Relaxed structures: Fm-3m Na2O(111) on R-3m RbHoO2(10-11)

7 cells of Na2O(111) on 4 of RbHoO2(10-11), with [1-21] along [01-1-1]; the film is strained by +1.3% and −1.5% in the plane and +0.2% along its normal. The learned potential PET-MAD placed the film on the substrate, for up to three pairs of terminations. DFT then relaxed up to 6 Å on each side of the interface, with the rest of the substrate held and the rest of the film rigid, and the same atoms of each slab alone.

The interface (28 Ho, 84 Na, 98 O and 28 Rb atoms), relaxed in r2SCAN+rVV10:
238
Lattice="-1.7228 6.5507 0 -12.0593 -6.5507 0 0 0 56" pbc="T T F"
Rb -12.061 -2.016 7.573
Rb -5.17 -2.016 7.573
O -6.83 -0.754 9.237
O -1.662 5.797 9.237
O -10.394 -0.787 9.264
O -3.503 -0.787 9.264
Ho -8.617 0.214 10.133
Ho -1.726 0.214 10.133
Ho -12.055 0.317 10.211
Ho -5.164 0.317 10.211
O -12.084 -4.927 10.915
O -10.31 1.607 10.928
O -6.916 1.624 10.915
O -3.419 1.607 10.928
Rb -6.9 -2.764 11.25
Rb -1.731 3.787 11.25
Rb -10.331 -2.751 11.302
Rb -5.163 3.8 11.302
O -12.061 -0.489 12.238
O -8.61 -0.514 12.205
O -5.17 -0.489 12.238
O -1.719 -0.514 12.205
Ho -12.068 -5.73 13.049
Ho -6.9 0.82 13.049
Ho -10.328 0.818 13.054
Ho -3.437 0.818 13.054
O -10.337 -4.481 13.865
O -8.614 2.072 13.874
O -5.169 2.07 13.865
O -1.723 2.071 13.874
Rb -12.059 -2.265 14.531
Rb -8.614 -2.265 14.531
Rb -5.168 -2.265 14.531
Rb -3.445 4.285 14.531
O -10.337 -0.039 15.195
O -6.891 -0.039 15.195
O -3.445 -0.039 15.195
O -1.723 6.512 15.195
Ho -10.337 -5.314 16.006
Ho -8.614 1.237 16.006
Ho -5.168 1.237 16.006
Ho -1.723 1.237 16.006
O -12.059 -4.039 16.816
O -8.614 -4.039 16.816
O -6.891 2.512 16.816
O -3.445 2.512 16.816
Rb -10.337 -1.812 17.48
Rb -6.891 -1.812 17.48
Rb -3.445 -1.812 17.48
Rb -1.723 4.739 17.48
O -12.059 0.414 18.145
O -8.614 0.414 18.145
O -5.168 0.414 18.145
O -1.723 0.414 18.145
Ho -12.059 -4.861 18.955
Ho -10.337 1.69 18.955
Ho -6.891 1.69 18.955
Ho -3.445 1.69 18.955
O -10.337 -3.586 19.765
O -6.891 -3.586 19.765
O -5.168 2.965 19.765
O -1.723 2.965 19.765
Rb -12.059 -1.359 20.43
Rb -8.614 -1.359 20.43
Rb -5.168 -1.359 20.43
Rb -3.445 5.191 20.43
O -12.059 -5.683 21.094
O -10.337 0.867 21.094
O -6.891 0.867 21.094
O -3.445 0.867 21.094
Ho -10.337 -4.408 21.904
Ho -8.614 2.143 21.904
Ho -5.168 2.143 21.904
Ho -1.723 2.143 21.904
O -12.059 -3.133 22.715
O -8.614 -3.133 22.715
O -6.891 3.418 22.715
O -3.445 3.418 22.715
Rb -10.337 -0.906 23.379
Rb -6.891 -0.906 23.379
Rb -3.445 -0.906 23.379
Rb -1.723 5.645 23.379
O -10.328 -5.23 24.036
O -8.616 1.338 24.043
O -5.177 1.332 24.038
O -1.722 1.317 24.028
Ho -12.056 -3.986 24.823
Ho -8.611 -3.971 24.844
Ho -6.892 2.602 24.836
Ho -3.453 2.563 24.826
O -6.905 -2.638 25.638
O -5.152 3.893 25.646
O -1.718 3.861 25.642
O -10.349 -2.684 25.667
Rb -1.726 -0.419 26.449
Rb -12.088 -0.414 26.451
Rb -8.556 -0.339 26.456
Rb -5.2 -0.314 26.598
O -12.055 -4.793 26.943
O -10.327 1.794 27.005
O -3.447 1.78 26.962
O -6.912 1.874 26.962
Ho -10.346 -3.432 27.699
Ho -6.879 -3.295 27.691
Ho -1.724 3.079 27.655
Ho -5.177 3.187 27.689
O -8.668 -2.271 28.48
O -5.126 -2.255 28.503
O -12.105 -2.36 28.581
O -3.383 4.214 28.553
Rb -10.299 -0.229 29.374
Rb -2.765 0.075 29.822
Na -1.734 5.228 29.907
Na -5.176 -1.416 30.675
Na -8.502 -2.303 30.797
Na -12.156 -3.106 30.948
Na -4.022 2.929 30.898
Na -7.59 1.74 31.022
Na -11.425 0.854 31.697
O -5.503 1.14 31.671
O -1.96 2.192 31.652
O -10.143 -3.594 31.834
O -12.794 -0.852 31.815
O -9.22 0.192 31.814
O -6.526 -2.718 31.89
O -4.654 4.909 31.858
Na -12.202 -5.445 32.455
Na -7.069 -0.509 32.522
Na -10.655 -1.521 32.617
Na -3.47 0.496 32.563
Na -6.108 3.324 32.626
Na -2.479 4.344 32.556
Na -7.986 -4.165 32.7
Na -5.56 1.125 34.14
Na -1.921 2.137 34.132
Na -10.293 -3.653 34.153
Na -6.512 -2.606 34.229
Na -12.89 -0.8 34.188
Na -9.197 0.155 34.202
Na -4.588 4.895 34.184
O -11.833 -5.165 34.914
O -8.105 -4.216 35
O -10.787 -1.407 34.977
O -7.097 -0.445 34.968
O -3.433 0.529 34.963
O -6.128 3.3 34.996
O -2.442 4.256 34.973
Na -1.305 -0.121 35.748
Na -12.373 -2.965 35.765
Na -8.683 -2.04 35.76
Na -4.973 -1.048 35.773
Na -11.383 0.779 35.769
Na -7.677 1.73 35.778
Na -4.009 2.683 35.771
Na -11.792 -5.11 37.35
Na -8.101 -4.175 37.35
Na -10.808 -1.367 37.35
Na -7.116 -0.431 37.35
Na -3.425 0.505 37.35
Na -6.132 3.312 37.35
Na -2.44 4.248 37.35
O -12.367 -2.931 38.14
O -8.675 -1.995 38.14
O -4.984 -1.059 38.14
O -1.292 -0.123 38.14
O -11.383 0.813 38.14
O -7.691 1.749 38.14
O -3.999 2.684 38.14
Na -10.235 -3.559 38.931
Na -6.543 -2.623 38.931
Na -12.942 -0.751 38.931
Na -9.25 0.185 38.931
Na -5.559 1.12 38.931
Na -1.867 2.056 38.931
Na -4.574 4.864 38.931
Na -12.366 -2.927 40.509
Na -8.675 -1.991 40.509
Na -4.983 -1.055 40.509
Na -1.292 -0.119 40.509
Na -11.382 0.817 40.509
Na -7.69 1.752 40.509
Na -3.999 2.688 40.509
O -10.234 -3.554 41.299
O -6.542 -2.619 41.299
O -12.941 -0.747 41.299
O -9.25 0.189 41.299
O -5.558 1.125 41.299
O -1.866 2.06 41.299
O -4.574 4.868 41.299
Na -11.793 -5.118 42.09
Na -8.102 -4.183 42.09
Na -10.809 -1.375 42.09
Na -7.117 -0.439 42.09
Na -3.426 0.497 42.09
Na -6.133 3.304 42.09
Na -2.441 4.24 42.09
Na -10.234 -3.551 43.668
Na -6.542 -2.615 43.668
Na -12.941 -0.743 43.668
Na -9.249 0.193 43.668
Na -5.557 1.129 43.668
Na -1.866 2.064 43.668
Na -4.573 4.872 43.668
O -11.79 -5.111 44.456
O -8.099 -4.176 44.456
O -10.806 -1.368 44.456
O -7.114 -0.432 44.456
O -3.422 0.504 44.456
O -6.13 3.311 44.456
O -2.438 4.247 44.456
Na -12.368 -2.93 45.237
Na -8.676 -1.995 45.237
Na -4.984 -1.059 45.237
Na -1.293 -0.123 45.237
Na -11.383 0.813 45.237
Na -7.692 1.749 45.237
Na -4 2.684 45.237
Na -11.785 -5.091 46.813
Na -8.093 -4.155 46.813
Na -10.8 -1.348 46.813
Na -7.109 -0.412 46.813
Na -3.417 0.524 46.813
Na -6.124 3.331 46.813
Na -2.433 4.267 46.813
O -12.361 -2.91 47.62
O -8.669 -1.974 47.62
O -4.978 -1.038 47.62
O -1.286 -0.102 47.62
O -11.376 0.834 47.62
O -7.685 1.769 47.62
O -3.993 2.705 47.62
Na -10.227 -3.528 48.445
Na -6.535 -2.592 48.445
Na -12.934 -0.721 48.445
Na -9.243 0.215 48.445
Na -5.551 1.151 48.445
Na -1.859 2.087 48.445
Na -4.567 4.894 48.445

The strained slab of Fm-3m Na2O(111) alone (84 Na and 42 O atoms), relaxed in r2SCAN+rVV10:
126
Lattice="-1.7228 6.5507 0 -12.0593 -6.5507 0 0 0 30.72" pbc="T T F"
Na -12.372 -2.967 6.632
Na -8.68 -2.031 6.631
Na -4.988 -1.095 6.631
Na -1.296 -0.159 6.631
Na -11.388 0.777 6.631
Na -7.696 1.713 6.631
Na -4.004 2.648 6.631
O -10.239 -3.581 7.447
O -6.548 -2.646 7.446
O -12.947 -0.774 7.447
O -9.255 0.162 7.446
O -5.563 1.097 7.446
O -1.872 2.033 7.447
O -4.579 4.84 7.446
Na -11.798 -5.145 8.238
Na -8.107 -4.209 8.238
Na -10.814 -1.401 8.237
Na -7.122 -0.466 8.236
Na -3.431 0.47 8.237
Na -6.138 3.277 8.237
Na -2.447 4.213 8.238
Na -10.238 -3.562 9.819
Na -6.546 -2.627 9.819
Na -12.945 -0.756 9.819
Na -9.253 0.18 9.819
Na -5.562 1.116 9.817
Na -1.87 2.052 9.819
Na -4.578 4.859 9.819
O -11.797 -5.124 10.615
O -8.105 -4.189 10.614
O -10.812 -1.381 10.615
O -7.121 -0.445 10.614
O -3.429 0.49 10.614
O -6.137 3.298 10.614
O -2.445 4.234 10.615
Na -12.372 -2.944 11.405
Na -8.68 -2.008 11.405
Na -4.989 -1.071 11.405
Na -1.297 -0.136 11.405
Na -11.387 0.8 11.405
Na -7.696 1.736 11.405
Na -4.004 2.671 11.405
Na -11.795 -5.104 12.985
Na -8.103 -4.168 12.985
Na -10.81 -1.361 12.985
Na -7.119 -0.425 12.985
Na -3.427 0.511 12.985
Na -6.134 3.318 12.985
Na -2.443 4.254 12.985
O -12.37 -2.924 13.775
O -8.678 -1.989 13.775
O -4.986 -1.053 13.775
O -1.295 -0.117 13.775
O -11.385 0.819 13.775
O -7.693 1.755 13.775
O -4.002 2.691 13.775
Na -10.237 -3.553 14.567
Na -6.546 -2.617 14.567
Na -12.944 -0.745 14.567
Na -9.253 0.191 14.567
Na -5.561 1.127 14.567
Na -1.869 2.062 14.567
Na -4.577 4.87 14.567
Na -12.369 -2.921 16.144
Na -8.677 -1.985 16.144
Na -4.986 -1.049 16.144
Na -1.294 -0.113 16.144
Na -11.385 0.823 16.144
Na -7.693 1.759 16.144
Na -4.001 2.694 16.144
O -10.237 -3.548 16.934
O -6.545 -2.612 16.934
O -12.944 -0.741 16.934
O -9.252 0.195 16.934
O -5.56 1.131 16.934
O -1.869 2.067 16.934
O -4.576 4.874 16.934
Na -11.796 -5.112 17.725
Na -8.104 -4.176 17.725
Na -10.811 -1.369 17.725
Na -7.12 -0.433 17.725
Na -3.428 0.503 17.725
Na -6.135 3.31 17.725
Na -2.444 4.246 17.725
Na -10.236 -3.544 19.303
Na -6.544 -2.609 19.303
Na -12.943 -0.737 19.303
Na -9.252 0.199 19.303
Na -5.56 1.135 19.303
Na -1.868 2.071 19.303
Na -4.576 4.878 19.303
O -11.793 -5.105 20.091
O -8.101 -4.169 20.091
O -10.808 -1.362 20.091
O -7.117 -0.426 20.091
O -3.425 0.51 20.091
O -6.132 3.317 20.091
O -2.441 4.253 20.091
Na -12.37 -2.924 20.873
Na -8.679 -1.988 20.873
Na -4.987 -1.053 20.873
Na -1.295 -0.117 20.873
Na -11.386 0.819 20.873
Na -7.694 1.755 20.873
Na -4.003 2.691 20.873
Na -11.787 -5.085 22.449
Na -8.096 -4.149 22.449
Na -10.803 -1.341 22.449
Na -7.111 -0.406 22.449
Na -3.42 0.53 22.449
Na -6.127 3.338 22.449
Na -2.435 4.273 22.449
O -12.363 -2.904 23.255
O -8.672 -1.968 23.255
O -4.98 -1.032 23.255
O -1.288 -0.096 23.255
O -11.379 0.84 23.255
O -7.687 1.776 23.255
O -3.996 2.711 23.255
Na -10.23 -3.522 24.08
Na -6.538 -2.586 24.08
Na -12.937 -0.714 24.08
Na -9.245 0.222 24.08
Na -5.554 1.157 24.08
Na -1.862 2.093 24.08
Na -4.569 4.901 24.08
